Relaxed structures: I41md TaP(001) on Pm-3m BaZrO3(100)

8 cells of TaP(001) on 5 of BaZrO3(100), with [110] along [012]; the film is strained by +0.0% and +0.0% in the plane and +0.2% along its normal. The learned potential PET-MAD placed the film on the substrate, for up to three pairs of terminations. DFT then relaxed up to 6 Å on each side of the interface, with the rest of the substrate held and the rest of the film rigid, and the same atoms of each slab alone.

The interface (25 Ba, 75 O, 40 P, 40 Ta and 25 Zr atoms), relaxed in r2SCAN+rVV10:
205
Lattice="4.1947 8.3894 0 -8.3894 4.1947 0 0 0 48" pbc="T T F"
O -2.106 2.092 7.352
O -6.301 6.287 7.352
O -2.106 6.287 7.352
O 2.089 6.287 7.352
O -2.106 10.481 7.352
Ba -8.383 4.197 7.502
Ba -4.188 4.197 7.502
Ba 0.007 4.197 7.502
Ba -4.188 8.392 7.502
Ba 0.007 8.392 7.502
Zr -2.097 2.097 9.393
O -0.001 2.091 9.419
O -6.294 4.192 9.419
O -2.1 4.192 9.419
O 2.095 4.192 9.419
Zr -6.291 6.291 9.393
O -4.196 6.285 9.419
Zr -2.097 6.291 9.393
O -0.001 6.285 9.419
Zr 2.098 6.291 9.393
O -2.1 8.387 9.419
O 2.095 8.387 9.419
O -4.196 10.48 9.419
Zr -2.097 10.486 9.393
O -0.001 10.48 9.419
O -2.098 2.096 11.544
O -6.293 6.29 11.544
O -2.098 6.29 11.544
O 2.097 6.29 11.544
O -2.098 10.485 11.544
Ba 0 -0.001 11.566
Ba -4.195 4.194 11.566
Ba 0 4.194 11.566
Ba -4.194 8.389 11.566
Ba 0 8.389 11.566
O -4.195 2.097 13.633
Zr -2.097 2.097 13.633
O 0 2.097 13.633
O -6.292 4.195 13.633
O -2.097 4.195 13.633
O 2.097 4.195 13.633
Zr -6.292 6.292 13.633
O -4.195 6.292 13.633
Zr -2.097 6.292 13.633
O 0 6.292 13.633
Zr 2.097 6.292 13.633
O -2.097 8.389 13.633
O 2.097 8.389 13.633
O -4.195 10.487 13.633
Zr -2.097 10.487 13.633
Ba 0 0 15.731
O -2.097 2.097 15.731
Ba -4.195 4.195 15.731
Ba 0 4.195 15.731
O -6.292 6.292 15.731
O -2.097 6.292 15.731
O 2.097 6.292 15.731
Ba -4.195 8.389 15.731
Ba 0 8.389 15.731
O -2.097 10.487 15.731
O -4.195 2.097 17.828
Zr -2.097 2.097 17.828
O 0 2.097 17.828
O -6.292 4.195 17.828
O -2.097 4.195 17.828
O 2.097 4.195 17.828
Zr -6.292 6.292 17.828
O -4.195 6.292 17.828
Zr -2.097 6.292 17.828
O 0 6.292 17.828
Zr 2.097 6.292 17.828
O -2.097 8.389 17.828
O 2.097 8.389 17.828
O -4.195 10.487 17.828
Zr -2.097 10.487 17.828
Ba 0 0 19.925
O -2.097 2.097 19.925
Ba -4.195 4.195 19.925
Ba 0 4.195 19.925
O -6.292 6.292 19.925
O -2.097 6.292 19.925
O 2.097 6.292 19.925
Ba -4.195 8.389 19.925
Ba 0 8.389 19.925
O -2.097 10.487 19.925
O 2.029 8.413 21.886
O -4.211 10.428 21.874
Zr -2.086 2.075 22.022
O 0.019 2.117 21.991
O -6.271 4.194 21.982
O -2.155 4.182 21.994
O 0.001 6.222 21.997
Zr -6.308 6.286 22.013
O -4.196 6.329 21.997
Zr -2.102 6.268 22.033
Zr 2.121 6.33 22.024
O -2.051 8.382 22.009
Zr -2.122 10.515 22.02
O -4.202 2.103 22.141
O 2.094 4.192 22.136
Ba -0.063 8.278 23.923
Ba -4.171 8.428 23.901
Ba -4.216 4.255 24.048
O -1.809 2.119 24.134
Ba -0.092 4.226 24.055
O 2.136 6.665 24.084
O -2.473 10.463 24.088
O -6.158 6.056 24.174
O -2.043 6.233 24.167
Ba -8.287 4.298 24.476
O 2.098 4.381 25.417
O -0.201 10.392 25.389
Zr -2.598 2.093 26.046
Zr -6.01 6.809 26.098
Zr 2.022 6.393 26.203
Zr -2.187 10.123 26.175
O -2.54 4.115 26.306
O 2.192 8.509 26.322
O -3.963 6.86 26.355
O -1.299 8.186 26.432
O -4.322 10.194 26.378
O 0.095 5.652 26.483
Zr -1.98 6.135 26.514
O 0.557 1.957 26.643
O -6.195 3.643 26.79
Ta -0.761 8.301 28.427
Ta -2.738 3.941 28.49
Ta 0.324 4.924 28.456
Ta -3.905 6.993 28.532
Ta 2.433 9.059 28.458
Ta -4.824 10.102 28.516
Ta -7.102 5.867 28.593
Ta -1.705 11.219 28.681
P -1.722 6.053 29.314
P 1.372 6.993 29.307
P -6 8.028 29.348
P -0.757 2.808 29.396
P -4.858 4.937 29.416
P -2.809 9.103 29.437
P 0.454 10.233 29.413
P -3.913 12.202 29.447
Ta 1.92 5.45 31.238
Ta -0.178 1.258 31.315
Ta -4.349 3.359 31.323
Ta -1.221 4.436 31.256
Ta -5.437 6.514 31.284
Ta -2.261 7.541 31.281
Ta 0.895 8.608 31.285
Ta -3.32 10.681 31.335
P -2.261 2.321 32.243
P 0.866 3.368 32.231
P -6.463 4.402 32.243
P -3.314 5.464 32.225
P -0.161 6.509 32.224
P 2.961 7.539 32.233
P -4.379 8.588 32.23
P -1.212 9.639 32.235
Ta -0.695 2.834 34.123
Ta -4.89 4.931 34.123
Ta -1.744 5.98 34.123
Ta 1.403 7.029 34.123
Ta -5.938 8.077 34.123
Ta -2.792 9.126 34.123
Ta 0.354 10.175 34.123
Ta -3.841 12.272 34.123
P -2.792 3.883 35.069
P 0.354 4.932 35.069
P -6.986 5.981 35.069
P -3.84 7.029 35.069
P -0.694 8.078 35.069
P 2.452 9.127 35.069
P -4.889 10.175 35.069
P -1.743 11.224 35.069
Ta -2.263 2.31 36.944
Ta 0.883 3.359 36.944
Ta -6.458 4.407 36.944
Ta -3.312 5.456 36.944
Ta -0.166 6.505 36.944
Ta 2.98 7.553 36.944
Ta -4.361 8.602 36.944
Ta -1.215 9.651 36.944
P -0.165 1.261 37.913
P -4.36 3.358 37.913
P -1.214 4.407 37.913
P 1.932 5.456 37.913
P -5.408 6.504 37.913
P -2.262 7.553 37.913
P 0.884 8.602 37.913
P -3.311 10.699 37.913
Ta -2.782 3.878 39.853
Ta 0.364 4.927 39.853
Ta -6.977 5.976 39.853
Ta -3.831 7.024 39.853
Ta -0.685 8.073 39.853
Ta 2.461 9.121 39.853
Ta -4.88 10.17 39.853
Ta -1.734 11.219 39.853
P -0.689 2.83 40.767
P -4.883 4.927 40.767
P -1.737 5.976 40.767
P 1.409 7.025 40.767
P -5.932 8.073 40.767
P -2.786 9.122 40.767
P 0.36 10.171 40.767
P -3.835 12.268 40.767

The strained slab of I41md TaP(001) alone (40 P and 40 Ta atoms), relaxed in r2SCAN+rVV10:
80
Lattice="4.1947 8.3894 0 -8.3894 4.1947 0 0 0 25.6" pbc="T T F"
Ta -2.795 3.982 6.631
Ta 0.351 5.031 6.631
Ta -6.99 6.08 6.631
Ta -3.844 7.128 6.631
Ta -0.698 8.177 6.631
Ta 2.449 9.226 6.631
Ta -4.892 10.274 6.631
Ta -1.746 11.323 6.631
P -0.698 2.933 7.46
P -4.892 5.031 7.46
P -1.746 6.08 7.46
P 1.4 7.128 7.46
P -5.941 8.177 7.46
P -2.795 9.226 7.46
P 0.351 10.274 7.46
P -3.844 12.372 7.46
Ta -0.173 1.361 9.359
Ta -4.368 3.458 9.359
Ta -1.222 4.507 9.359
Ta 1.924 5.555 9.359
Ta -5.417 6.604 9.359
Ta -2.271 7.653 9.359
Ta 0.875 8.701 9.359
Ta -3.319 10.799 9.359
P -2.27 2.409 10.312
P 0.876 3.458 10.312
P -6.465 4.507 10.312
P -3.319 5.555 10.312
P -0.173 6.604 10.312
P 2.973 7.653 10.312
P -4.368 8.701 10.312
P -1.222 9.75 10.312
Ta -0.697 2.933 12.195
Ta -4.892 5.03 12.195
Ta -1.746 6.079 12.195
Ta 1.4 7.128 12.195
Ta -5.941 8.177 12.195
Ta -2.795 9.225 12.195
Ta 0.351 10.274 12.195
Ta -3.843 12.371 12.195
P -2.794 3.982 13.142
P 0.352 5.031 13.142
P -6.989 6.08 13.142
P -3.843 7.128 13.142
P -0.697 8.177 13.142
P 2.449 9.226 13.142
P -4.892 10.275 13.142
P -1.746 11.323 13.142
Ta -2.266 2.409 15.017
Ta 0.88 3.458 15.017
Ta -6.46 4.506 15.017
Ta -3.314 5.555 15.017
Ta -0.168 6.604 15.017
Ta 2.978 7.653 15.017
Ta -4.363 8.701 15.017
Ta -1.217 9.75 15.017
P -0.167 1.36 15.986
P -4.362 3.457 15.986
P -1.216 4.506 15.986
P 1.93 5.555 15.986
P -5.411 6.604 15.986
P -2.265 7.652 15.986
P 0.881 8.701 15.986
P -3.314 10.798 15.986
Ta -2.785 3.977 17.925
Ta 0.361 5.026 17.925
Ta -6.98 6.075 17.925
Ta -3.834 7.123 17.925
Ta -0.687 8.172 17.925
Ta 2.459 9.221 17.925
Ta -4.882 10.269 17.925
Ta -1.736 11.318 17.925
P -0.691 2.929 18.84
P -4.886 5.027 18.84
P -1.74 6.075 18.84
P 1.406 7.124 18.84
P -5.935 8.172 18.84
P -2.789 9.221 18.84
P 0.357 10.27 18.84
P -3.837 12.367 18.84

The interface (25 Ba, 75 O, 40 P, 40 Ta and 25 Zr atoms), relaxed in r2SCAN+rVV10:
205
Lattice="4.1947 8.3894 0 -8.3894 4.1947 0 0 0 48" pbc="T T F"
Zr -2.099 2.093 7.326
O 0.002 2.095 7.298
O -6.289 4.192 7.299
O -2.094 4.192 7.299
Zr -6.294 6.288 7.326
O -4.192 6.289 7.298
Zr -2.099 6.288 7.326
O 0.002 6.289 7.298
Zr 2.096 6.288 7.326
O -6.289 8.387 7.299
O -2.094 8.387 7.299
O 2.101 8.387 7.299
O -4.192 10.484 7.298
Zr -2.099 10.483 7.326
O 0.002 10.484 7.298
Ba -4.197 4.192 9.233
Ba -0.002 4.192 9.233
Ba -4.197 8.387 9.233
Ba -0.002 8.387 9.233
Ba 4.193 8.387 9.233
O -2.095 2.096 9.309
O -6.29 6.29 9.309
O -2.095 6.29 9.309
O 2.1 6.291 9.309
O -2.095 10.485 9.309
Zr -2.1 2.096 11.428
O 0.001 2.095 11.419
O -6.289 4.194 11.421
O -2.094 4.194 11.421
Zr -6.294 6.291 11.428
O -4.193 6.289 11.419
Zr -2.1 6.291 11.428
O 0.001 6.289 11.419
Zr 2.095 6.291 11.428
O -6.289 8.388 11.421
O -2.094 8.388 11.421
O 2.1 8.388 11.421
O -4.193 10.484 11.419
Zr -2.1 10.486 11.428
O 0.001 10.484 11.419
Ba 0 0 13.504
O -2.097 2.097 13.504
Ba -4.195 4.195 13.504
Ba 0 4.195 13.504
O -6.292 6.292 13.504
O -2.097 6.292 13.504
O 2.097 6.292 13.504
Ba -4.195 8.389 13.504
Ba 0 8.389 13.504
O -2.097 10.487 13.504
O -4.195 2.097 15.601
Zr -2.097 2.097 15.601
O 0 2.097 15.601
O -6.292 4.195 15.601
O -2.097 4.195 15.601
O 2.097 4.195 15.601
Zr -6.292 6.292 15.601
O -4.195 6.292 15.601
Zr -2.097 6.292 15.601
O 0 6.292 15.601
Zr 2.097 6.292 15.601
O -2.097 8.389 15.601
O 2.097 8.389 15.601
O -4.195 10.487 15.601
Zr -2.097 10.487 15.601
Ba 0 0 17.698
O -2.097 2.097 17.698
Ba -4.195 4.195 17.698
Ba 0 4.195 17.698
O -6.292 6.292 17.698
O -2.097 6.292 17.698
O 2.097 6.292 17.698
Ba -4.195 8.389 17.698
Ba 0 8.389 17.698
O -2.097 10.487 17.698
O -4.195 2.097 19.796
Zr -2.097 2.097 19.796
O 0 2.097 19.796
O -6.292 4.195 19.796
O -2.097 4.195 19.796
O 2.097 4.195 19.796
Zr -6.292 6.292 19.796
O -4.195 6.292 19.796
Zr -2.097 6.292 19.796
O 0 6.292 19.796
Zr 2.097 6.292 19.796
O -2.097 8.389 19.796
O 2.097 8.389 19.796
O -4.195 10.487 19.796
Zr -2.097 10.487 19.796
O 2.096 6.294 21.85
O -2.058 2.141 21.904
Ba -4.195 4.196 21.855
Ba -0.005 4.204 21.875
O -6.334 6.248 21.903
O -2.139 6.348 21.909
Ba -4.202 8.386 21.877
Ba 0.005 8.394 21.877
O -2.054 10.432 21.908
Ba -4.19 12.576 21.875
O -6.317 4.139 23.905
O -2.075 4.253 23.905
O -4.25 6.327 23.916
O 0.053 10.453 23.919
O -0.002 2.099 24.001
Zr -2.062 2.158 23.997
O 2.037 4.147 23.967
Zr -6.33 6.234 23.996
Zr -2.154 6.333 24.007
Zr 2.096 6.294 23.961
O -0.047 6.355 23.967
O 2.156 8.44 23.973
O -4.149 10.427 23.96
Zr -2.042 10.447 24.005
O -2.099 8.39 24.052
Ba -4.199 4.198 25.821
Ba 0.045 4.354 25.906
O 2.103 6.29 25.906
Ba 0.194 8.343 25.936
Ba -4.39 8.436 25.928
Ba -4.234 12.418 25.908
O -2.056 2.556 26.192
O -6.34 5.849 26.188
O -2.53 6.302 26.214
O -1.675 10.484 26.212
Ta -1.979 2.876 28.234
Ta -6.424 5.533 28.235
Ta -2.918 6.441 28.234
Ta -1.292 10.352 28.233
Ta 1.051 4.204 28.776
Ta -0.043 7.287 28.765
Ta 3.127 8.399 28.776
Ta -4.169 9.513 28.764
P -4.203 4.204 29.022
P -5.125 7.314 29.288
P 0.914 9.485 29.287
P -1.16 5.133 29.354
P 2.089 6.302 29.369
P -3.05 11.665 29.352
P -0.007 2.107 29.457
P -2.108 8.398 29.467
Ta -3.711 2.662 31.163
Ta -4.694 5.746 31.163
Ta -0.521 3.69 31.302
Ta -7.885 4.718 31.301
Ta -1.55 6.796 31.294
Ta 1.538 7.917 31.272
Ta -5.75 8.881 31.272
Ta -2.662 10.002 31.294
P -1.614 1.611 32.213
P -5.758 3.694 32.189
P -2.648 4.715 32.189
P 0.541 5.772 32.232
P -6.792 6.798 32.213
P -3.67 7.843 32.217
P -0.542 8.955 32.216
P -4.753 11.026 32.232
Ta -0.008 2.107 34.106
Ta -4.203 4.204 34.106
Ta -1.057 5.253 34.106
Ta 2.089 6.301 34.106
Ta -5.252 7.35 34.106
Ta -2.106 8.399 34.106
Ta 1.04 9.447 34.106
Ta -3.154 11.545 34.106
P -2.105 3.156 35.053
P 1.041 4.205 35.053
P -6.3 5.253 35.053
P -3.154 6.302 35.053
P -0.008 7.351 35.053
P 3.138 8.399 35.053
P -4.202 9.448 35.053
P -1.057 10.497 35.053
Ta -1.577 1.583 36.928
Ta -5.771 3.68 36.928
Ta -2.625 4.729 36.928
Ta 0.521 5.777 36.928
Ta -6.82 6.826 36.928
Ta -3.674 7.875 36.928
Ta -0.528 8.923 36.928
Ta -4.723 11.021 36.928
P -3.673 2.631 37.897
P -0.527 3.68 37.897
P -7.868 4.728 37.897
P -4.722 5.777 37.897
P -1.576 6.826 37.897
P 1.57 7.874 37.897
P -5.771 8.923 37.897
P -2.624 9.972 37.897
Ta -2.096 3.151 39.836
Ta 1.05 4.199 39.836
Ta -6.29 5.248 39.836
Ta -3.144 6.297 39.836
Ta 0.002 7.346 39.836
Ta 3.148 8.394 39.836
Ta -4.193 9.443 39.836
Ta -1.047 10.492 39.836
P -0.002 2.103 40.75
P -4.197 4.2 40.75
P -1.051 5.249 40.75
P 2.095 6.297 40.75
P -5.246 7.346 40.75
P -2.1 8.395 40.75
P 1.047 9.443 40.75
P -3.148 11.541 40.75
